Relaxed surfaces of GaAgSnS4 (I-4)

Miller indices refer to the conventional cell with roughly a = 5.5 Å, c = 10.4 Å. A slab's termination, or an adsorbate's site, needn't be the most stable one. Unless it was free, the lattice is the bulk crystal's, which may come from another functional.

A (001) slab (6 Ag, 6 Ga, 24 S and 6 Sn atoms), relaxed in r2SCAN+rVV10 with the first 24 atoms held:
42
Lattice="5.2716 0 0 0 10.5432 0 0 0 31.9156" pbc="T T F"
S 1.496 1.253 11.553
S 3.775 4.019 11.553
S 1.496 6.525 11.553
S 3.775 9.29 11.553
Ag 0 2.636 13.039
Ag 0 7.907 13.039
S 3.889 1.139 14.524
S 1.383 4.132 14.524
S 3.889 6.411 14.524
S 1.383 9.404 14.524
Ga 0 0 15.958
Sn 2.636 2.636 15.958
Ga 0 5.272 15.958
Sn 2.636 7.907 15.958
S 1.139 1.383 17.392
S 4.132 3.889 17.392
S 1.139 6.654 17.392
S 4.132 9.16 17.392
Ag 2.636 0 18.877
Ag 2.636 5.272 18.877
S 4.019 1.496 20.362
S 1.253 3.775 20.362
S 4.019 6.768 20.362
S 1.253 9.047 20.362
Ag 2.644 0.001 8.1
S 4.178 1.649 8.684
S 1.379 3.904 8.65
S 3.911 6.642 8.655
S 1.11 8.896 8.679
Ga 2.6 2.717 10.112
Sn 0.005 5.268 10.077
Ga 2.678 7.823 10.113
Sn 0.004 10.539 10.144
Sn 0.042 0.082 21.802
Ga 2.635 2.636 21.838
Sn 5.231 5.191 21.802
Ga 2.636 7.908 21.776
S 1.641 6.37 23.226
S 3.628 9.449 23.224
S 1.377 1.389 23.27
S 3.891 3.887 23.268
Ag 5.27 7.909 23.806

A (001) slab (3 Ag, 3 Ga, 12 S and 3 Sn atoms), relaxed in r2SCAN+rVV10 with the first 10 atoms held:
21
Lattice="5.2716 0 0 0 5.2716 0 0 0 30.4302" pbc="T T F"
Ag 2.636 0 11.553
S 1.139 1.383 13.039
S 4.132 3.889 13.039
Ga 0 0 14.472
Sn 2.636 2.636 14.472
S 3.889 1.139 15.906
S 1.383 4.132 15.906
Ag 0 2.636 17.392
S 1.496 1.253 18.877
S 3.775 4.019 18.877
S 1.414 1.347 7.236
S 3.857 3.925 7.236
Sn 0 0 8.627
Ga 2.636 2.636 8.658
S 4.025 1.489 10.119
S 1.246 3.782 10.119
Sn 0 0 20.331
Ga 2.636 2.636 20.272
S 4.094 1.678 21.817
S 1.178 3.594 21.817
Ag 2.636 0 22.414

A (105) slab (5 Ag, 5 Ga, 20 S and 5 Sn atoms), relaxed in r2SCAN+rVV10 with the first 14 atoms held:
35
Lattice="5.2716 0 0 -2.6358 14.4144 0 0 0 25.4645" pbc="T T F"
S 1.496 4.091 10.844
Ga 0 14.369 11.108
S -1.383 10.011 11.471
Ag 0 5.957 11.642
S 3.775 1.8 11.859
Sn 2.636 11.959 12.175
S 1.383 7.927 12.394
S -1.139 13.686 12.979
Ga 0 9.55 13.243
S 3.889 5.191 13.606
Ag 0 1.137 13.777
S 1.139 11.395 13.994
Sn 2.636 7.14 14.311
S 1.383 3.107 14.529
S 1.451 5.314 7.202
S 1.024 9.193 7.862
S 4.014 3.007 8.141
Sn 0.33 7.064 8.302
Ga 2.722 4.624 8.969
S 1.39 0.454 9.301
S 3.714 6.626 9.729
Ag 0.272 10.514 9.7
Sn 0.043 2.295 10.012
S 1.379 12.708 10.268
S -1.229 8.934 15.105
Ga -0.002 4.701 15.369
S 3.896 0.213 15.727
Ag 2.798 11.15 15.764
S 0.99 6.685 16.112
Sn 2.688 2.2 16.411
Ag 2.64 5.484 17.242
Ga -2.319 14.215 17.218
S 4.31 3.858 17.312
S -1.578 12.282 17.636
S 1.316 1.551 18.243
